Relaxed surfaces of KBaZnAlTe4 (I222)

Miller indices refer to the conventional cell with roughly a = 8.5 Å, b = 8.5 Å, c = 6.8 Å. A slab's termination, or an adsorbate's site, needn't be the most stable one. Unless it was free, the lattice is the bulk crystal's, which may come from another functional.

A (011) slab (3 Al, 3 Ba, 3 K, 12 Te and 3 Zn atoms), relaxed in r2SCAN+rVV10 with the first 8 atoms held:
24
Lattice="6.9061 0 0 -1.8795 6.6454 0 0 0 30.2831" pbc="T T F"
Te 3.311 4.48 13.34
Ba 5.053 1.401 13.81
Zn 0.661 4.724 13.81
Te 1.583 0.563 14.28
Te -0.274 3.671 16.117
K 3.201 2.803 16.53
Al -1.192 6.126 16.53
Te 3.102 6.341 16.943
Te -0.002 1.613 7.701
Ba 0.037 5.023 8.248
Zn 4.757 2.1 8.9
Te 3.44 4.409 8.86
Te 3.391 0.83 10.731
K 0.013 0.041 11
Al 2.503 3.316 11.093
Te -0.105 3.569 11.492
Te 1.447 0.622 18.835
Zn 5.72 0.833 19.272
Ba 1.258 4.205 19.323
Te 4.764 3.361 19.668
Al 3.454 1.86 21.299
Te 2.885 6.345 21.532
Te 1.38 2.523 22.49
K -0.735 5.655 22.501

A (102) slab (7 Al, 7 Ba, 7 K, 28 Te and 7 Zn atoms), relaxed in r2SCAN+rVV10:
56
Lattice="8.3766 0 0 0 18.1354 0 0 0 27.7715" pbc="T T F"
Te 5.6 4.762 7.654
Te 6.853 12.177 8.455
K 0.312 15.003 8.553
Ba 0.02 6.505 8.789
Te 7.202 0.315 9.238
Te 1.45 9.473 9.608
K 4.172 2.333 9.72
Al 4.853 5.906 9.737
Zn 5.248 16.907 9.755
Te 2.725 17.426 10.073
Te 5.727 8.259 10.215
Ba 4.196 11.41 10.371
Al 8.286 11.434 10.449
Te 2.672 5.542 11.082
Te 5.602 14.776 11.198
Zn 7.307 1.791 11.393
Te 6.781 4.404 11.611
Te 1.431 13.388 11.583
Zn 4.064 7.666 12.222
Ba -0.001 16.527 12.204
K 0.009 7.711 12.293
Al 4.071 16.673 12.27
Te 1.175 1.85 12.84
Te 6.948 10.924 12.752
Te 5.48 0.621 13.199
Te 2.742 9.649 13.321
Ba 3.99 3.828 13.886
Al 8.174 3.828 13.886
K 4.158 12.896 13.886
Zn 8.364 12.896 13.886
Te 2.742 16.143 14.45
Te 5.48 7.035 14.572
Te 1.175 5.806 14.931
Te 6.948 14.868 15.02
Al 4.071 9.119 15.501
K 0.009 18.081 15.479
Zn 4.064 18.126 15.549
Ba -0.001 9.265 15.567
Te 6.781 3.253 16.161
Te 1.431 12.404 16.189
Zn 7.307 5.866 16.379
Te 5.602 11.016 16.574
Te 2.672 2.114 16.689
Al 8.286 14.358 17.322
Ba 4.196 14.382 17.4
Te 5.727 17.533 17.557
Te 2.725 8.366 17.698
Al 4.853 1.75 18.035
Zn 5.248 8.885 18.017
K 4.172 5.324 18.051
Te 1.45 16.319 18.163
Te 7.202 7.342 18.533
Ba 0.02 1.152 18.982
K 0.312 10.789 19.218
Te 6.853 13.615 19.317
Te 5.6 2.895 20.117

A (314) slab (7 Al, 7 Ba, 7 K, 28 Te and 7 Zn atoms), relaxed in r2SCAN+rVV10 with the first 22 atoms held:
56
Lattice="6.9061 0 0 -3.3076 24.4256 0 0 0 26.0824" pbc="T T F"
K 3.706 1.549 11.071
Ba -1.401 13.762 11.071
Te 0.231 2.471 11.344
Te -1.318 22.86 11.298
Al 1.139 10.515 11.811
Zn 2.938 22.728 11.811
Te 0.209 6.33 12.34
Te 5.433 10.4 12.262
Ba 3.679 7.269 12.551
K -1.428 19.481 12.551
Te 3.762 16.366 12.778
Te 2.003 20.403 12.824
Al 6.219 4.022 13.291
Zn 1.112 16.234 13.291
Te 3.607 3.906 13.742
Te 1.981 24.262 13.82
Ba 1.853 0.775 14.031
K 3.652 12.988 14.031
Te 1.936 9.873 14.258
Te 0.177 13.909 14.304
Zn -0.714 9.741 14.771
Al 1.085 21.953 14.771
Te 1.951 1.306 7.717
K 0.725 14.363 7.84
Ba 5.494 2.44 8.157
Te -1.399 11.57 8.261
Te 4.015 15.364 8.416
K 5.642 8.322 9.145
Te 2.056 23.509 9.293
Al -2.365 24.122 9.346
Zn 3.364 11.153 9.444
Te 3.951 19.515 9.435
Ba 0.634 20.181 9.535
Te 3.781 4.962 9.627
Te 2.073 8.903 9.949
Al 3.197 17.094 10.041
Te 0.575 16.931 10.724
Zn 1.605 4.678 10.866
Te 2.013 12.842 10.953
Al -1.476 15.748 15.057
Te -0.029 17.898 15.218
Te -1.515 21.995 15.29
Zn 4.695 2.341 15.573
Te 0.188 3.316 15.682
Ba 3.298 18.611 15.725
Te 5.234 7.398 15.763
K 1.645 6.579 16.192
Te 5.303 11.441 16.739
Te 3.616 15.369 16.805
Ba 1.766 12.164 17.07
Zn 0.045 23.149 17.055
Al 4.156 9.203 17.198
Te 2.027 21.533 17.242
Te 3.314 1.226 17.496
K 6.749 0.261 17.643
Te 2.117 9.099 18.59

A (123) slab (6 Al, 6 Ba, 6 K, 24 Te and 6 Zn atoms), relaxed in r2SCAN+rVV10 with the first 19 atoms held:
48
Lattice="6.9061 0 0 -1.933 17.9763 0 0 0 27.9973" pbc="T T F"
Te 3.378 12.595 11.922
Zn 4.366 2.654 12.053
K -0.054 11.642 12.053
Ba -0.027 5.821 13.059
Al 2.46 14.809 13.059
Te 3.409 4.88 13.253
Te 5.137 8.897 13.542
Te -0.152 14.89 13.517
Te 3.431 0.952 13.933
K 0 0 14.064
Zn 2.487 8.988 14.064
Al 2.513 3.167 15.07
Ba 5 12.155 15.07
Te 1.53 11.213 15.264
Te -0.098 3.247 15.528
Te 3.257 15.231 15.553
Te 1.552 7.286 15.944
K 5.027 6.334 16.075
Zn 0.607 15.322 16.075
K 1.87 16.972 7.623
Te 0.224 0.114 7.839
Ba 1.796 11.082 9.123
Te 5.146 10.326 9.234
Te 0.088 14.212 9.314
Al 5.985 1.568 9.498
Te 3.52 2.158 9.532
K 1.992 5.348 9.649
Te 5.312 6.173 10.069
Zn 4.803 14.326 10.565
Al 4.488 8.446 10.931
Ba -0.01 17.369 10.938
Te 3.409 16.494 11.22
Te 1.806 8.549 11.488
Te 0.148 2.54 11.618
Al 0.732 9.537 17.07
Te -0.355 17.625 17.165
Ba 4.909 0.499 17.263
Zn 0.883 4.696 17.429
Te 3.329 3.693 17.596
Te 5.01 9.438 17.633
Te -0.36 13.564 17.908
Al -1.494 15.773 18.503
K 2.953 12.958 18.673
Ba 3.144 6.766 19.182
Zn -0.326 8.211 19.3
Te -0.271 5.675 19.618
Te 1.652 9.792 19.584
Te 3.38 16.21 19.836
